Relaxed structures: Fm-3m NdS(100) on I4/mmm Ba2HfS4(001)

8 cells of NdS(100) on 5 of Ba2HfS4(001), with [010] along [2-10]; the film is strained by −4.0% and −4.0% in the plane and +0.5% along its normal. The learned potential PET-MAD placed the film on the substrate, for up to three pairs of terminations. DFT then relaxed up to 6 Å on each side of the interface, with the rest of the substrate held and the rest of the film rigid, and the same atoms of each slab alone.

The interface (30 Ba, 15 Hf, 40 Nd and 100 S atoms), relaxed in r2SCAN+rVV10:
185
Lattice="4.9221 9.8442 0 -9.8442 4.9221 0 0 0 50.4" pbc="T T F"
S -4.925 4.919 7.208
S -0.003 4.919 7.208
S -4.925 9.841 7.208
S -0.003 9.841 7.208
S 4.919 9.841 7.208
Ba -2.458 2.459 7.627
Ba -7.38 7.381 7.627
Ba -2.458 7.381 7.627
Ba 2.464 7.381 7.627
Ba -2.458 12.303 7.627
Hf -4.921 4.92 9.727
Hf 0.001 4.92 9.727
Hf -4.921 9.842 9.727
Hf 0.001 9.842 9.727
Hf -4.921 14.764 9.727
S -4.918 2.459 9.768
S 0.004 2.459 9.768
S -7.382 4.919 9.767
S -2.46 4.919 9.767
S -4.918 7.381 9.768
S 0.004 7.381 9.768
S -7.382 9.841 9.767
S -2.46 9.841 9.767
S 2.462 9.841 9.767
S -4.918 12.303 9.768
Ba -2.461 2.461 12.002
Ba -7.383 7.383 12.002
Ba -2.461 7.383 12.002
Ba 2.461 7.383 12.002
Ba -2.461 12.305 12.002
S 0 0 12.32
S -4.922 4.922 12.32
S 0 4.922 12.32
S -4.922 9.844 12.32
S 0 9.844 12.32
S -2.461 2.461 15.076
S -7.383 7.383 15.076
S -2.461 7.383 15.076
S 2.461 7.383 15.076
S -2.461 12.305 15.076
Ba 0 0 15.395
Ba -4.922 4.922 15.395
Ba 0 4.922 15.395
Ba -4.922 9.844 15.395
Ba 0 9.844 15.395
S -4.922 2.461 17.632
Hf -2.461 2.461 17.632
S 0 2.461 17.632
S -7.383 4.922 17.632
S -2.461 4.922 17.632
S 2.461 4.922 17.632
Hf -7.383 7.383 17.632
S -4.922 7.383 17.632
Hf -2.461 7.383 17.632
S 0 7.383 17.632
Hf 2.461 7.383 17.632
S -2.461 9.844 17.632
S 2.461 9.844 17.632
S -4.922 12.305 17.632
Hf -2.461 12.305 17.632
Ba 0 0 19.87
Ba -4.922 4.922 19.87
Ba 0 4.922 19.87
Ba -4.922 9.844 19.87
Ba 0 9.844 19.87
S -2.461 2.461 20.189
S -7.383 7.383 20.189
S -2.461 7.383 20.189
S 2.461 7.383 20.189
S -2.461 12.305 20.189
S 0 0 22.945
S -4.922 4.922 22.945
S 0 4.922 22.945
S -4.922 9.844 22.945
S 0 9.844 22.945
Ba -2.461 2.461 23.263
Ba -7.383 7.383 23.263
Ba -2.461 7.383 23.263
Ba 2.461 7.383 23.263
Ba -2.461 12.305 23.263
S -4.896 7.396 25.39
S -7.37 9.822 25.391
Hf -4.922 9.843 25.381
S -2.473 9.871 25.397
S -4.945 12.292 25.397
Hf -4.904 4.942 25.504
Hf 0.022 4.907 25.488
Hf -0.022 9.857 25.497
Hf -4.932 14.742 25.485
S 0.009 2.432 25.575
S -4.916 2.484 25.631
S -7.381 4.916 25.602
S -2.432 4.91 25.596
S -0.004 7.381 25.589
S 2.435 9.842 25.574
Ba 2.505 7.212 27.539
Ba -7.205 7.444 27.544
Ba -2.514 7.558 27.543
Ba -2.411 2.422 27.567
Ba -2.646 12.249 27.553
S -4.929 9.857 28.014
S 0.329 4.798 28.129
S -4.811 5.287 28.141
S -5.055 14.458 28.135
S -0.324 9.91 28.151
S 2.53 6.407 30.776
S -6.373 7.531 30.783
S -2.58 8.488 30.792
Nd -4.95 9.9 30.804
S -3.529 12.27 30.783
Nd 1.073 4.038 30.914
Nd -3.997 6.082 30.924
Nd 3.941 8.81 30.919
S 0.026 1.512 30.961
S -5.012 3.544 30.979
S -1.461 5.066 30.967
S 1.427 9.876 30.981
Nd -1.124 10.858 30.954
Nd -7.417 4.981 31.119
Nd -0.015 7.475 31.091
Nd -2.486 2.55 31.331
Nd 0.008 1.34 33.842
Nd -4.984 3.717 33.848
Nd -1.297 5.028 33.846
Nd 2.453 6.27 33.757
Nd -6.232 7.464 33.758
Nd -2.504 8.629 33.763
S -4.949 9.907 33.813
Nd 1.247 9.882 33.849
Nd -3.668 12.351 33.755
S 1.187 3.825 33.865
S -7.412 4.986 33.914
S -3.784 6.203 33.867
S -0.023 7.452 33.902
S 3.731 8.698 33.866
S -1.241 11.076 33.876
S -2.486 2.532 34.009
S -0.027 1.297 36.742
Nd -2.488 2.528 36.742
S -4.949 3.758 36.742
Nd 1.204 3.758 36.742
Nd -7.41 4.989 36.742
S -1.257 4.989 36.742
Nd -3.719 6.219 36.742
S 2.434 6.219 36.742
S -6.179 7.45 36.742
Nd -0.027 7.45 36.742
S -2.488 8.68 36.742
Nd 3.665 8.68 36.742
Nd -4.949 9.911 36.742
S 1.204 9.911 36.742
Nd -1.257 11.141 36.742
S -3.719 12.372 36.742
Nd -0.028 1.299 39.726
S -2.49 2.531 39.695
Nd -4.95 3.76 39.726
S 1.202 3.762 39.695
S -7.412 4.992 39.695
Nd -1.258 4.991 39.726
S -3.72 6.223 39.695
Nd 2.433 6.221 39.726
Nd -6.18 7.452 39.726
S -0.029 7.453 39.695
Nd -2.489 8.682 39.726
S 3.663 8.684 39.695
S -4.951 9.914 39.695
Nd 1.203 9.913 39.726
S -1.259 11.145 39.695
Nd -3.719 12.374 39.726
Nd -2.488 2.53 42.557
Nd 1.204 3.76 42.557
Nd -7.41 4.991 42.557
Nd -3.718 6.221 42.557
Nd -0.027 7.452 42.557
Nd 3.665 8.683 42.557
Nd -4.949 9.913 42.557
Nd -1.257 11.144 42.557
S -0.027 1.3 42.931
S -4.949 3.761 42.931
S -1.257 4.992 42.931
S 2.434 6.222 42.931
S -6.179 7.453 42.931
S -2.488 8.684 42.931
S 1.204 9.914 42.931
S -3.718 12.375 42.931

The strained slab of Fm-3m NdS(100) alone (40 Nd and 40 S atoms), relaxed in r2SCAN+rVV10:
80
Lattice="4.9221 9.8442 0 -9.8442 4.9221 0 0 0 25.6" pbc="T T F"
S -0.019 1.289 6.784
S -4.941 3.75 6.782
S -1.25 4.981 6.783
S 2.442 6.212 6.782
S -6.172 7.442 6.782
S -2.48 8.672 6.783
S 1.211 9.903 6.782
S -3.711 12.364 6.783
Nd -2.48 2.52 7.203
Nd 1.212 3.751 7.203
Nd -7.402 4.981 7.203
Nd -3.711 6.211 7.203
Nd -0.019 7.442 7.203
Nd 3.672 8.672 7.203
Nd -4.941 9.903 7.203
Nd -1.25 11.133 7.203
Nd -0.019 1.289 9.812
Nd -4.941 3.75 9.81
Nd -1.249 4.98 9.812
Nd 2.442 6.211 9.811
Nd -6.172 7.441 9.811
Nd -2.48 8.672 9.812
Nd 1.211 9.902 9.811
Nd -3.71 12.363 9.811
S -2.48 2.519 9.991
S 1.212 3.75 9.991
S -7.402 4.98 9.991
S -3.711 6.211 9.991
S -0.019 7.441 9.991
S 3.673 8.672 9.991
S -4.941 9.902 9.991
S -1.249 11.133 9.991
S -0.019 1.288 12.801
Nd -2.479 2.518 12.801
S -4.941 3.749 12.801
Nd 1.212 3.749 12.801
Nd -7.402 4.979 12.801
S -1.249 4.979 12.801
Nd -3.71 6.21 12.801
S 2.443 6.21 12.801
S -6.171 7.44 12.801
Nd -0.018 7.44 12.801
S -2.479 8.671 12.801
Nd 3.673 8.671 12.801
Nd -4.941 9.901 12.801
S 1.212 9.901 12.801
Nd -1.249 11.132 12.801
S -3.71 12.362 12.801
Nd -0.019 1.29 15.785
S -2.482 2.522 15.754
Nd -4.941 3.751 15.785
S 1.21 3.752 15.754
S -7.404 4.983 15.754
Nd -1.25 4.981 15.785
S -3.712 6.214 15.754
Nd 2.442 6.212 15.785
Nd -6.172 7.442 15.785
S -0.021 7.444 15.754
Nd -2.48 8.673 15.785
S 3.671 8.675 15.754
S -4.943 9.905 15.754
Nd 1.211 9.903 15.785
S -1.251 11.136 15.754
Nd -3.711 12.365 15.785
Nd -2.479 2.521 18.616
Nd 1.212 3.751 18.616
Nd -7.402 4.982 18.616
Nd -3.71 6.212 18.616
Nd -0.018 7.443 18.616
Nd 3.673 8.673 18.616
Nd -4.94 9.904 18.616
Nd -1.249 11.134 18.616
S -0.018 1.291 18.99
S -4.94 3.752 18.99
S -1.249 4.982 18.99
S 2.443 6.213 18.99
S -6.171 7.444 18.99
S -2.479 8.674 18.99
S 1.212 9.905 18.99
S -3.71 12.366 18.99
